Relaxed point defects in CuAlSiSe4 (I-4)

Each is one defect in a periodic cell, named by the atoms that it adds and removes. Nearby atoms may have rearranged, and its site needn't be the most stable one. Unless it was free, the lattice is the bulk crystal's, which may come from another functional.

One interstitial Si atom (Al8Cu8Se32Si9, charge +4), loosely relaxed in r2SCAN:
57
Lattice="-11.2526 0 0 0 -11.2526 0 -5.6263 -5.6263 10.2815" pbc="T T T"
Cu -0.043 -0.006 0.004
Se -9.936 -9.767 1.343
Se -1.398 -7.026 1.273
Se -4.227 -4.233 1.277
Se -6.94 -1.491 1.335
Se -4.185 -9.83 1.368
Se -7.02 -7.03 1.378
Se -9.867 -4.222 1.378
Se -1.449 -1.422 1.374
Si -5.653 -8.484 2.442
Si -11.228 -2.764 2.445
Si -2.813 -5.629 2.567
Si -11.201 -8.477 2.701
Si -5.679 -2.778 2.698
Se -9.931 -12.75 3.791
Se -4.218 -12.668 3.757
Se -12.664 -9.835 3.761
Se -6.945 -9.752 3.79
Se -9.861 -6.996 3.764
Se -7.018 -4.253 3.764
Se -4.2 -7.043 3.87
Se -12.674 -4.221 3.867
Al -5.605 -11.246 5.15
Cu -8.451 -8.419 5.12
Cu -8.435 -2.845 5.129
Cu -2.878 -14.028 5.189
Al -11.274 -11.262 5.15
Cu -13.989 -8.476 5.202
Al -11.21 -5.758 5.296
Al -5.667 -5.505 5.289
Se -12.679 -12.645 6.521
Se -7.05 -12.641 6.463
Se -9.832 -9.861 6.461
Se -4.193 -9.863 6.516
Se -7.045 -7.016 6.517
Se -9.837 -4.241 6.52
Se -12.69 -7.044 6.617
Se -4.182 -4.213 6.6
Si -8.441 -11.25 7.626
Si -14.067 -11.254 7.713
Si -8.436 -5.626 7.706
Si -14.069 -5.625 7.798
Se -9.859 -12.621 8.811
Se -7.02 -9.877 8.809
Se -7.055 -15.477 8.894
Se -15.464 -12.641 8.901
Se -12.68 -9.871 8.909
Se -9.821 -7.018 8.9
Se -12.676 -15.481 8.953
Se -15.464 -7.013 8.96
Al -8.567 -14.104 10.125
Al -8.314 -8.402 10.126
Cu -11.284 -11.32 10.225
Cu -5.6 -11.193 10.221
Cu -11.227 -16.868 10.276
Al -14.073 -14.044 10.269
Al -14.069 -8.463 10.27

One interstitial Si atom (Al8Cu8Se32Si9, charge +3, atomic moments summing to 0.6 μB), relaxed in r2SCAN:
57
Lattice="-11.2526 0 0 0 -11.2526 0 -5.6263 -5.6263 10.2815" pbc="T T T"
Se -9.953 -9.744 1.322
Se -1.415 -7.019 1.291
Se -4.207 -4.247 1.305
Se -6.919 -1.516 1.314
Se -4.229 -9.852 1.381
Se -7.06 -7.073 1.368
Se -9.828 -4.181 1.364
Se -1.402 -1.4 1.382
Si -5.757 -8.566 2.475
Si -11.126 -2.686 2.474
Si -11.231 -8.44 2.667
Si -5.648 -2.818 2.667
Si -2.806 -5.635 2.786
Se -4.231 -12.677 3.756
Se -9.808 -12.612 3.762
Se -7.073 -9.892 3.765
Se -12.652 -9.827 3.759
Se -9.856 -7.005 3.763
Se -7.025 -4.243 3.765
Se -4.398 -7.205 3.869
Se -12.484 -4.048 3.866
Al -11.243 -11.238 5.148
Cu -8.451 -8.443 5.127
Cu -8.433 -2.809 5.13
Cu -2.844 -14.02 5.162
Al -5.637 -11.271 5.151
Cu -14.026 -8.474 5.164
Al -11.19 -5.682 5.243
Al -5.69 -5.574 5.242
Se -12.662 -12.631 6.51
Se -7.047 -12.649 6.521
Se -9.832 -9.857 6.515
Se -4.203 -9.878 6.501
Se -12.694 -7.007 6.523
Se -7.065 -7.023 6.532
Se -9.808 -4.236 6.53
Se -4.183 -4.24 6.513
Si -14.065 -11.255 7.696
Si -8.441 -11.252 7.676
Si -14.07 -5.624 7.742
Si -8.44 -5.632 7.731
Se -7.024 -9.866 8.85
Se -12.689 -15.485 8.919
Se -7.062 -15.475 8.911
Se -15.471 -12.627 8.886
Se -9.861 -12.63 8.854
Se -12.667 -9.876 8.884
Se -15.448 -7.012 8.925
Se -9.823 -7.035 8.915
Al -14.095 -14.05 10.236
Al -8.568 -14.111 10.182
Cu -11.303 -11.33 10.249
Cu -16.845 -11.18 10.248
Al -14.041 -8.458 10.234
Al -8.319 -8.4 10.188
Cu -11.238 -5.616 10.254
Cu -5.65 -5.634 10.263

Se in place of one Cu atom (Al8Cu7Se33Si8, charge +3), loosely relaxed in r2SCAN:
56
Lattice="-11.2526 0 0 0 -11.2526 0 -5.6263 -5.6263 10.2815" pbc="T T T"
Se -11.146 -0.071 0.027
Cu -5.634 -0.005 0.009
Al -2.885 -8.377 0.093
Al -8.361 -2.902 0.113
Se -4.257 -9.828 1.389
Se -7.003 -7.042 1.383
Se -1.368 -7.038 1.368
Se -9.913 -4.203 1.381
Se -4.242 -4.205 1.389
Se -7.006 -1.423 1.396
Se -9.687 -9.669 1.476
Se -1.596 -1.545 1.48
Si -11.303 -8.381 2.645
Si -5.627 -8.438 2.597
Si -11.257 -2.865 2.645
Si -5.623 -2.809 2.598
Se -9.892 -12.661 3.736
Se -12.646 -9.848 3.742
Se -4.23 -12.669 3.775
Se -7.014 -9.814 3.786
Se -9.859 -7.053 3.794
Se -4.237 -7.039 3.76
Se -12.673 -4.227 3.8
Se -7.015 -4.203 3.761
Al -11.258 -11.249 5.149
Al -5.621 -11.24 5.141
Cu -2.803 -8.432 5.113
Al -11.243 -5.615 5.147
Al -5.63 -5.627 5.113
Cu -8.45 -2.797 5.095
Cu -2.829 -14.062 5.161
Cu -8.443 -8.45 5.164
Se -12.674 -12.628 6.515
Se -7.059 -12.634 6.491
Se -9.84 -9.878 6.517
Se -4.181 -9.851 6.5
Se -12.668 -7.013 6.509
Se -7.032 -7.014 6.515
Se -9.809 -4.224 6.504
Se -4.232 -4.234 6.52
Si -8.475 -5.678 7.649
Si -14.012 -5.556 7.624
Si -8.439 -11.254 7.688
Si -14.06 -11.242 7.694
Se -7.12 -15.366 8.831
Se -15.352 -7.16 8.788
Se -12.669 -15.499 8.907
Se -9.823 -12.657 8.889
Se -15.461 -12.617 8.876
Se -12.67 -9.855 8.906
Se -7.053 -9.869 8.879
Se -9.846 -6.993 8.899
Al -13.984 -13.953 10.18
Al -8.53 -8.53 10.185
Cu -11.234 -11.264 10.269
Cu -5.632 -11.247 10.25

Se in place of one Cu atom (Al8Cu7Se33Si8, charge +1), relaxed in r2SCAN:
56
Lattice="-11.2526 0 0 0 -11.2526 0 -5.6263 -5.6263 10.2815" pbc="T T T"
Al -2.893 -8.406 0.011
Al -2.833 -2.87 0.041
Cu -5.633 -0.032 0.01
Al -8.425 -2.897 0.132
Se -1.336 -7.122 1.323
Se -4.238 -9.837 1.37
Se -6.974 -7.036 1.363
Se -9.901 -4.243 1.424
Se -4.277 -4.212 1.398
Se -1.449 -1.534 1.39
Se -7.024 -1.441 1.408
Se -9.584 -9.724 1.643
Si -5.6 -8.425 2.565
Si -11.35 -2.864 2.581
Si -5.629 -2.82 2.61
Si -11.288 -8.437 2.654
Se -9.943 -12.729 3.761
Se -4.247 -12.671 3.783
Se -12.655 -9.869 3.765
Se -6.966 -9.788 3.794
Se -9.885 -7.055 3.791
Se -4.224 -7.053 3.774
Se -12.698 -4.274 3.78
Se -7.015 -4.199 3.802
Al -11.265 -11.289 5.148
Al -5.622 -11.248 5.144
Cu -2.821 -8.467 5.144
Al -11.294 -5.642 5.134
Al -5.631 -5.648 5.125
Cu -8.486 -2.82 5.127
Cu -2.812 -2.816 5.133
Cu -8.452 -8.448 5.156
Se -12.693 -12.639 6.531
Se -7.095 -12.597 6.463
Se -9.86 -9.879 6.499
Se -4.209 -9.877 6.535
Se -12.651 -7.053 6.521
Se -7.048 -7.019 6.525
Se -9.869 -4.277 6.485
Se -4.185 -4.281 6.484
Si -13.996 -5.61 7.648
Si -14.079 -11.263 7.725
Si -8.459 -11.241 7.7
Si -8.51 -5.683 7.668
Se -7.236 -15.269 8.649
Se -12.662 -15.509 8.918
Se -15.452 -12.667 8.912
Se -9.855 -12.606 8.907
Se -7.084 -9.878 8.914
Se -12.722 -9.847 8.923
Se -15.379 -7.064 8.873
Se -9.823 -7.04 8.939
Se -16.405 -16.297 9.925
Al -14 -14.027 10.259
Cu -11.265 -11.213 10.276
Cu -5.619 -11.248 10.251

Se in place of one Al atom (Al7Cu8Se33Si8, charge +1), relaxed in r2SCAN:
56
Lattice="-11.2526 0 0 0 -11.2526 0 -5.6263 -5.6263 10.2815" pbc="T T T"
Al -8.444 -8.443 0.013
Cu -0.026 -5.643 0.015
Al -2.804 -2.801 0.011
Cu -5.626 -0.008 0.002
Se -9.84 -4.25 1.348
Se -9.879 -9.813 1.38
Se -4.236 -9.798 1.362
Se -7.008 -7.061 1.357
Se -1.423 -7.061 1.381
Se -4.229 -4.189 1.361
Se -7.01 -1.456 1.354
Se -1.358 -1.452 1.375
Si -11.253 -8.413 2.549
Si -11.231 -2.872 2.525
Si -5.632 -8.43 2.569
Si -5.615 -2.82 2.562
Se -9.711 -12.759 3.567
Se -12.738 -9.788 3.699
Se -4.257 -12.671 3.762
Se -7.01 -9.819 3.763
Se -9.885 -7.071 3.794
Se -4.245 -7.04 3.761
Se -12.623 -4.178 3.787
Se -6.983 -4.215 3.764
Se -11.211 -11.275 5.147
Al -5.637 -11.25 5.128
Cu -2.803 -8.422 5.113
Al -11.256 -5.622 5.141
Al -5.617 -5.631 5.143
Cu -8.457 -2.838 5.077
Cu -8.401 -8.443 5.183
Cu -2.868 -2.825 5.155
Se -7.107 -12.589 6.476
Se -4.204 -9.882 6.495
Se -12.681 -6.993 6.514
Se -7.031 -6.985 6.527
Se -4.213 -4.266 6.525
Se -9.825 -4.247 6.504
Se -12.81 -12.762 6.63
Se -9.765 -9.668 6.669
Si -14.131 -11.258 7.749
Si -8.406 -11.196 7.748
Si -14.072 -5.634 7.729
Si -8.43 -5.608 7.713
Se -12.695 -15.496 8.926
Se -7.058 -15.473 8.91
Se -15.488 -12.66 8.936
Se -9.812 -12.595 8.895
Se -12.703 -9.879 8.889
Se -7.012 -9.828 8.939
Se -15.453 -7.018 8.922
Se -9.807 -7.006 8.913
Cu -5.633 -16.874 10.276
Al -8.455 -14.053 10.252
Cu -11.26 -11.242 10.272
Al -14.066 -8.457 10.264

Cu in place of one Se atom (Al8Cu9Se31Si8, charge +1), relaxed in r2SCAN:
56
Lattice="-11.2526 0 0 0 -11.2526 0 -5.6263 -5.6263 10.2815" pbc="T T T"
Al -2.817 -8.421 0.022
Cu -5.644 -5.628 0.016
Cu -0.008 -5.623 0
Al -8.39 -2.838 0.037
Al -8.517 -8.459 0.067
Cu -9.937 -10.092 1.362
Se -4.236 -9.804 1.383
Se -7.043 -7.075 1.381
Se -1.316 -7.116 1.372
Se -9.874 -4.166 1.372
Se -4.242 -4.183 1.374
Se -6.966 -1.448 1.369
Se -1.447 -1.422 1.405
Si -11.16 -8.519 2.523
Si -5.637 -8.437 2.575
Si -11.242 -2.785 2.566
Si -5.605 -2.813 2.609
Se -9.865 -12.554 3.678
Se -9.841 -7.084 3.745
Se -4.235 -12.662 3.79
Se -12.599 -9.812 3.781
Se -7.028 -9.826 3.755
Se -4.251 -7.047 3.763
Se -12.608 -4.169 3.767
Se -7.006 -4.184 3.788
Cu -14.054 -14.058 5.145
Cu -8.469 -14.003 5.091
Al -5.642 -11.251 5.137
Cu -2.812 -8.432 5.126
Al -11.239 -5.647 5.096
Al -5.618 -5.615 5.139
Al -11.255 -11.238 5.168
Cu -8.431 -8.441 5.151
Se -12.662 -12.639 6.535
Se -7.075 -12.608 6.507
Se -9.823 -9.868 6.528
Se -4.175 -9.888 6.498
Se -12.677 -6.985 6.502
Se -7.037 -6.987 6.519
Se -9.827 -4.242 6.458
Se -4.192 -4.234 6.515
Si -14.059 -11.27 7.732
Si -8.442 -11.239 7.734
Si -14.032 -5.575 7.703
Si -8.438 -5.606 7.689
Se -7.06 -15.428 8.878
Se -15.468 -12.649 8.925
Se -9.818 -12.632 8.935
Se -12.68 -9.86 8.907
Se -7.053 -9.849 8.921
Se -9.817 -6.989 8.891
Se -12.703 -15.473 8.983
Se -15.364 -6.919 9.032
Cu -5.845 -5.799 10.121
Cu -11.229 -16.873 10.273
Al -8.466 -8.441 10.259

Cu in place of one Se atom (Al8Cu9Se31Si8, charge -1), loosely relaxed in r2SCAN:
56
Lattice="-11.2526 0 0 0 -11.2526 0 -5.6263 -5.6263 10.2815" pbc="T T T"
Al -8.784 -9.059 0.02
Cu -5.742 -5.741 0.048
Al -2.721 -8.435 0.126
Cu -11.253 -5.717 0.059
Se -7.21 -7.314 1.227
Se -1.241 -1.327 1.197
Se -4.261 -4.153 1.318
Se -9.855 -4.144 1.342
Se -7.006 -1.43 1.291
Se -4.272 -9.825 1.371
Se -1.214 -7.222 1.513
Cu -9.626 -10.23 2.023
Si -5.745 -8.461 2.497
Si -5.637 -2.795 2.536
Si -11.22 -2.705 2.482
Si -11.049 -8.657 2.798
Se -9.875 -12.441 3.646
Se -4.279 -12.643 3.741
Se -4.351 -7.083 3.712
Se -7.037 -4.17 3.726
Se -12.56 -4.069 3.741
Se -7.112 -9.838 3.769
Se -12.741 -9.8 3.938
Se -9.83 -6.969 3.88
Cu -8.469 -13.958 5.05
Cu -2.82 -14.013 5.097
Al -5.688 -11.266 5.134
Al -5.648 -5.609 5.087
Al -11.197 -5.53 5.133
Al -11.334 -11.211 5.198
Cu -8.449 -8.41 5.225
Cu -2.996 -8.435 5.187
Se -12.67 -6.99 6.363
Se -4.158 -4.281 6.422
Se -7.083 -12.636 6.521
Se -7.013 -6.951 6.54
Se -9.773 -4.156 6.532
Se -12.675 -12.679 6.558
Se -4.265 -9.957 6.572
Se -9.823 -9.903 6.572
Si -13.996 -5.662 7.619
Si -8.373 -5.549 7.737
Si -14.128 -11.37 7.776
Si -8.443 -11.273 7.783
Se -12.669 -15.488 8.771
Se -15.405 -7.034 8.798
Se -12.715 -9.933 8.9
Se -9.78 -6.97 8.874
Se -6.98 -15.459 8.988
Se -15.472 -12.757 8.983
Se -9.77 -12.665 9.03
Se -7.046 -9.901 8.976
Cu -16.301 -16.497 10.196
Al -14.057 -8.444 10.211
Cu -11.268 -5.588 10.193
Al -8.404 -8.387 10.265

Cu in place of one Se atom (Al8Cu9Se31Si8, charge -3), loosely relaxed in r2SCAN:
56
Lattice="-11.2526 0 0 0 -11.2526 0 -5.6263 -5.6263 10.2815" pbc="T T T"
Cu -10.643 -10.866 0.022
Al -8.815 -9.1 0.047
Cu -5.671 -5.595 0.041
Al -2.622 -8.419 0.114
Cu -11.271 -5.858 0.06
Se -7.165 -7.258 1.125
Se -1.253 -1.348 1.123
Se -9.835 -4.14 1.217
Se -4.267 -9.822 1.279
Se -7.026 -1.392 1.407
Se -4.208 -4.195 1.468
Se -1.291 -7.172 1.647
Cu -9.476 -10.206 2.097
Si -5.757 -8.449 2.399
Si -11.196 -2.71 2.395
Si -5.637 -2.8 2.579
Si -11.052 -8.678 2.784
Se -9.896 -12.445 3.608
Se -7.17 -9.808 3.669
Se -4.405 -7.116 3.697
Se -7.056 -4.179 3.748
Se -12.538 -4.024 3.7
Se -4.296 -12.619 3.767
Se -9.842 -6.964 3.876
Se -12.74 -9.822 3.951
Cu -8.524 -13.972 5.034
Cu -14.032 -13.952 5.118
Al -5.714 -11.189 5.109
Al -5.704 -5.661 5.11
Al -11.188 -5.484 5.113
Al -11.37 -11.273 5.212
Cu -3.05 -8.48 5.172
Cu -8.403 -8.353 5.22
Se -12.698 -6.964 6.283
Se -4.155 -4.302 6.347
Se -7.088 -12.633 6.454
Se -9.782 -9.943 6.478
Se -9.816 -4.142 6.529
Se -12.691 -12.643 6.621
Se -4.326 -9.946 6.569
Se -7.045 -6.938 6.605
Si -14.002 -5.654 7.583
Si -8.436 -11.291 7.747
Si -8.448 -5.536 7.914
Si -14.152 -11.31 8.002
Se -12.681 -15.524 8.778
Se -9.97 -7.214 8.836
Se -15.362 -7.007 8.822
Se -12.442 -9.666 8.857
Se -6.778 -15.34 9.017
Se -15.633 -13.027 8.997
Se -9.731 -12.654 9.041
Se -7.074 -9.951 9.006
Al -13.927 -8.403 10.182
Cu -11.275 -5.685 10.171
Al -8.492 -8.442 10.261

Cu in place of one Al atom (Al7Cu9Se32Si8, charge -2), relaxed in r2SCAN:
56
Lattice="-11.2526 0 0 0 -11.2526 0 -5.6263 -5.6263 10.2815" pbc="T T T"
Cu -11.262 -11.255 0.019
Se -7.015 -7.07 1.345
Se -9.89 -9.787 1.384
Se -4.249 -9.788 1.356
Se -1.387 -7.043 1.362
Se -9.86 -4.207 1.359
Se -4.234 -4.177 1.355
Se -7 -1.462 1.352
Se -1.365 -1.469 1.384
Si -11.334 -8.465 2.628
Si -5.643 -8.437 2.571
Si -11.171 -2.787 2.628
Si -5.613 -2.813 2.575
Se -4.244 -12.682 3.781
Se -9.871 -12.644 3.759
Se -12.635 -9.855 3.765
Se -7.013 -9.816 3.777
Se -9.893 -7.058 3.78
Se -4.264 -7.052 3.771
Se -12.613 -4.186 3.784
Se -6.992 -4.196 3.774
Cu -11.255 -11.259 5.144
Al -5.629 -11.252 5.142
Cu -2.789 -8.47 5.087
Al -11.254 -5.627 5.133
Al -5.628 -5.628 5.134
Cu -8.474 -2.783 5.087
Cu -14.043 -14.036 5.19
Cu -8.466 -8.461 5.183
Se -12.655 -12.635 6.527
Se -7.071 -12.601 6.496
Se -9.852 -9.869 6.512
Se -4.187 -9.902 6.496
Se -12.691 -7.004 6.5
Se -7.056 -6.978 6.511
Se -4.196 -4.275 6.503
Se -9.817 -4.247 6.497
Si -14.043 -11.337 7.664
Si -8.469 -11.166 7.661
Si -14.07 -5.645 7.718
Si -8.439 -5.606 7.718
Se -12.71 -15.495 8.92
Se -7.064 -15.477 8.927
Se -15.474 -12.649 8.919
Se -9.795 -12.613 8.897
Se -12.713 -9.883 8.894
Se -7.04 -9.858 8.921
Se -15.445 -7.02 8.932
Se -9.797 -7 8.925
Cu -11.255 -16.874 10.276
Al -14.108 -14.067 10.277
Al -8.439 -14.022 10.279
Cu -5.626 -11.255 10.278
Cu -11.251 -11.246 10.255
Al -14.065 -8.48 10.277
Al -8.399 -8.439 10.277

Cu in place of one Al atom (Al7Cu9Se32Si8, charge -1, atomic moments summing to 0.8 μB), relaxed in r2SCAN:
56
Lattice="-11.2526 0 0 0 -11.2526 0 -5.6263 -5.6263 10.2815" pbc="T T T"
Cu -11.258 -11.256 0.022
Al -8.471 -8.444 0.007
Al -2.783 -2.812 0.012
Se -7.014 -7.065 1.347
Se -1.383 -7.056 1.349
Se -9.892 -9.795 1.393
Se -4.247 -9.797 1.357
Se -9.856 -4.194 1.36
Se -4.24 -4.184 1.363
Se -7.02 -1.453 1.357
Se -1.369 -1.455 1.396
Si -11.314 -8.45 2.625
Si -5.638 -8.433 2.565
Si -11.206 -2.808 2.618
Si -5.624 -2.814 2.569
Se -9.882 -12.699 3.831
Se -4.256 -12.681 3.768
Se -12.644 -9.82 3.8
Se -7.008 -9.819 3.765
Se -9.885 -7.043 3.773
Se -4.264 -7.039 3.763
Se -12.623 -4.197 3.787
Se -6.995 -4.208 3.768
Cu -11.248 -11.239 5.128
Al -5.629 -11.25 5.135
Cu -2.807 -8.432 5.103
Al -11.252 -5.629 5.141
Al -5.63 -5.63 5.139
Cu -8.446 -2.821 5.111
Cu -14.075 -14.056 5.175
Cu -8.44 -8.442 5.158
Se -12.684 -12.636 6.468
Se -7.053 -12.61 6.501
Se -9.808 -9.876 6.464
Se -4.195 -9.889 6.492
Se -12.686 -6.997 6.513
Se -7.048 -6.987 6.52
Se -9.818 -4.258 6.515
Se -4.211 -4.267 6.513
Si -14.044 -11.3 7.655
Si -8.448 -11.191 7.67
Si -14.073 -5.634 7.719
Si -8.439 -5.622 7.727
Se -12.706 -15.491 8.922
Se -7.065 -15.488 8.928
Se -15.443 -12.633 8.917
Se -9.8 -12.614 8.889
Se -12.696 -9.874 8.882
Se -7.048 -9.855 8.924
Se -15.448 -7.014 8.925
Se -9.81 -7.017 8.928
Al -8.446 -14.035 10.271
Cu -16.873 -11.249 10.277
Cu -11.251 -11.245 10.253
Al -14.063 -8.469 10.261
Cu -11.261 -5.627 10.279

Cu in place of one Si atom (Al8Cu9Se32Si7, charge -3), relaxed in r2SCAN:
56
Lattice="-11.2526 0 0 0 -11.2526 0 -5.6263 -5.6263 10.2815" pbc="T T T"
Al -8.485 -8.59 0.042
Al -2.768 -8.29 0.045
Se -4.246 -9.766 1.331
Se -7.008 -7.115 1.328
Se -9.9 -4.173 1.327
Se -1.357 -1.458 1.326
Se -9.77 -9.921 1.371
Se -1.478 -6.963 1.374
Se -4.231 -4.201 1.387
Se -7.025 -1.431 1.379
Cu -11.239 -8.44 2.564
Si -5.63 -8.442 2.571
Si -11.255 -2.814 2.588
Si -5.631 -2.814 2.573
Se -9.923 -12.676 3.815
Se -4.249 -12.666 3.761
Se -12.73 -9.909 3.765
Se -7.004 -9.797 3.818
Se -4.264 -7.081 3.82
Se -9.778 -6.954 3.768
Se -12.588 -4.198 3.819
Se -7.016 -4.203 3.769
Cu -14.053 -14.046 5.139
Al -11.409 -11.204 5.094
Al -5.624 -11.242 5.144
Cu -14.062 -8.542 5.149
Al -11.107 -5.674 5.101
Al -5.64 -5.639 5.145
Cu -8.458 -8.334 5.156
Cu -8.468 -2.828 5.151
Se -9.84 -9.886 6.431
Se -12.67 -7 6.435
Se -7.064 -12.618 6.497
Se -4.186 -4.266 6.488
Se -12.688 -12.65 6.58
Se -4.229 -9.922 6.576
Se -7.028 -6.963 6.581
Se -9.825 -4.228 6.587
Si -8.492 -11.232 7.67
Si -14.019 -5.654 7.667
Si -14.092 -11.304 7.771
Si -8.419 -5.579 7.768
Se -12.664 -15.492 8.836
Se -9.849 -12.643 8.844
Se -7.101 -9.829 8.84
Se -15.414 -7.039 8.849
Se -12.699 -9.872 8.935
Se -9.811 -7.006 8.936
Se -7.067 -15.474 8.99
Se -15.446 -12.652 8.998
Cu -16.788 -16.865 10.267
Cu -11.275 -16.858 10.271
Cu -11.236 -11.275 10.274
Cu -5.743 -11.256 10.261
Al -8.43 -8.456 10.279
Al -14.083 -8.429 10.276

Cu in place of one Si atom (Al8Cu9Se32Si7, charge -2, atomic moments summing to 0.8 μB), relaxed in r2SCAN:
56
Lattice="-11.2526 0 0 0 -11.2526 0 -5.6263 -5.6263 10.2815" pbc="T T T"
Cu -11.161 -11.208 0.005
Al -8.479 -8.554 0.059
Al -2.787 -8.317 0.057
Se -4.255 -9.777 1.343
Se -7.002 -7.1 1.34
Se -9.896 -4.178 1.331
Se -1.359 -1.458 1.319
Se -9.759 -9.921 1.417
Se -1.504 -6.95 1.406
Se -4.236 -4.194 1.381
Se -7.021 -1.439 1.38
Cu -11.254 -8.429 2.558
Si -5.63 -8.44 2.58
Si -11.257 -2.815 2.577
Si -5.63 -2.816 2.576
Se -12.734 -9.934 3.715
Se -9.773 -6.948 3.74
Se -9.912 -12.689 3.805
Se -4.25 -12.67 3.762
Se -7.002 -9.799 3.82
Se -4.26 -7.08 3.823
Se -12.601 -4.193 3.806
Se -7.011 -4.204 3.771
Cu -14.056 -14.047 5.14
Al -11.374 -11.215 5.08
Al -5.623 -11.248 5.143
Cu -14.026 -8.548 5.127
Cu -8.465 -8.341 5.144
Al -11.138 -5.665 5.085
Al -5.637 -5.635 5.148
Cu -8.46 -2.832 5.154
Se -9.843 -9.887 6.438
Se -12.666 -6.999 6.443
Se -7.062 -12.619 6.5
Se -4.186 -4.264 6.495
Se -12.681 -12.639 6.559
Se -4.206 -9.912 6.551
Se -7.044 -6.964 6.569
Se -9.835 -4.238 6.564
Si -8.489 -11.244 7.674
Si -14.023 -5.643 7.676
Si -14.082 -11.296 7.76
Si -8.432 -5.582 7.763
Se -12.675 -15.487 8.867
Se -9.845 -12.649 8.86
Se -12.699 -9.869 8.929
Se -7.092 -9.852 8.855
Se -15.418 -7.016 8.875
Se -9.815 -7.007 8.931
Se -7.074 -15.466 8.984
Se -15.445 -12.655 8.985
Cu -11.274 -16.867 10.274
Cu -11.238 -11.268 10.269
Cu -5.734 -11.278 10.277
Al -8.434 -8.456 10.273
Al -14.078 -8.432 10.28

Al in place of one Se atom (Al9Cu8Se31Si8, charge +1), loosely relaxed in r2SCAN:
56
Lattice="-11.2526 0 0 0 -11.2526 0 -5.6263 -5.6263 10.2815" pbc="T T T"
Cu -5.635 -5.63 0.028
Al -2.791 -8.438 0.076
Cu -11.253 -5.709 0.053
Se -7.06 -7.11 1.329
Se -6.994 -1.413 1.313
Se -4.266 -9.822 1.389
Se -4.233 -4.156 1.368
Se -9.876 -4.139 1.35
Se -1.419 -1.358 1.375
Se -1.28 -7.206 1.454
Al -9.66 -10.243 1.723
Si -11.232 -2.737 2.519
Si -5.662 -8.424 2.55
Si -5.62 -2.78 2.567
Si -11.272 -8.655 2.783
Se -9.868 -12.415 3.625
Se -7.02 -4.159 3.738
Se -4.278 -12.629 3.779
Se -7.09 -9.802 3.753
Se -9.89 -7.097 3.808
Se -4.287 -7.056 3.764
Se -12.564 -4.08 3.784
Se -12.807 -9.857 3.974
Cu -8.439 -13.95 5.045
Cu -2.83 -14.01 5.13
Al -11.214 -5.604 5.108
Al -5.637 -5.596 5.112
Al -11.323 -11.2 5.242
Al -5.686 -11.249 5.157
Cu -8.442 -8.407 5.208
Cu -2.977 -8.413 5.246
Se -12.678 -6.987 6.438
Se -9.766 -4.201 6.443
Se -7.082 -12.626 6.524
Se -7.006 -6.977 6.528
Se -4.191 -4.229 6.471
Se -12.674 -12.666 6.568
Se -9.819 -9.868 6.571
Se -4.273 -9.925 6.61
Si -13.995 -5.577 7.627
Si -8.395 -5.579 7.685
Si -14.104 -11.326 7.769
Si -8.445 -11.258 7.767
Se -12.545 -15.472 8.74
Se -7.026 -15.438 8.922
Se -12.693 -9.896 8.894
Se -15.335 -6.959 8.905
Se -9.792 -6.969 8.863
Se -15.419 -12.741 9.009
Se -9.797 -12.652 8.977
Se -7.052 -9.899 8.985
Cu -5.691 -5.797 10.134
Al -8.455 -8.415 10.245
Cu -11.242 -5.595 10.222
Al -13.964 -14.305 10.261
Al -14.016 -8.463 10.261

Al in place of one Se atom (Al9Cu8Se31Si8, charge +3), relaxed in r2SCAN:
56
Lattice="-11.2526 0 0 0 -11.2526 0 -5.6263 -5.6263 10.2815" pbc="T T T"
Al -2.798 -2.786 0.04
Cu -11.27 -5.682 0.07
Cu -10.731 -10.622 0.771
Se -7.206 -7.042 1.31
Se -4.399 -4.139 1.283
Se -7.069 -1.426 1.279
Se -4.282 -9.82 1.368
Se -1.301 -7.241 1.381
Se -9.851 -4.223 1.421
Se -1.314 -1.389 1.373
Al -8.824 -11.127 2.258
Si -11.255 -8.837 2.447
Si -5.695 -8.38 2.392
Si -11.297 -2.853 2.531
Si -5.661 -2.827 2.649
Se -7.159 -9.804 3.687
Se -9.948 -7.287 3.656
Se -4.358 -7.071 3.688
Se -4.282 -12.643 3.753
Se -12.592 -4.179 3.834
Se -7.062 -4.216 3.769
Se -9.894 -12.696 3.897
Se -12.722 -9.945 3.851
Cu -2.865 -8.391 5.044
Al -5.736 -11.304 5.123
Al -11.242 -5.785 5.093
Al -5.662 -5.641 5.14
Cu -2.865 -2.816 5.128
Cu -8.495 -8.394 5.182
Cu -8.382 -2.869 5.233
Al -11.295 -11.191 5.293
Se -4.387 -9.732 6.374
Se -6.997 -7.063 6.541
Se -12.795 -7.021 6.504
Se -9.788 -4.373 6.462
Se -4.273 -4.198 6.491
Se -12.836 -12.568 6.608
Se -7.072 -12.636 6.578
Se -9.834 -9.838 6.596
Si -14.31 -11.078 7.621
Si -8.362 -5.657 7.746
Si -14.093 -5.519 7.677
Si -8.453 -11.232 7.771
Se -12.555 -15.545 8.835
Se -12.846 -9.74 8.808
Se -15.442 -12.59 8.876
Se -9.845 -12.643 8.928
Se -9.784 -7.038 8.904
Se -7.062 -9.897 9.001
Se -7.016 -15.535 9.05
Se -15.498 -6.617 9.215
Al -13.201 -13.338 9.318
Cu -11.478 -11.275 10.146
Al -14.251 -8.414 10.23
Al -8.453 -14.083 10.276
Cu -11.173 -5.654 10.264
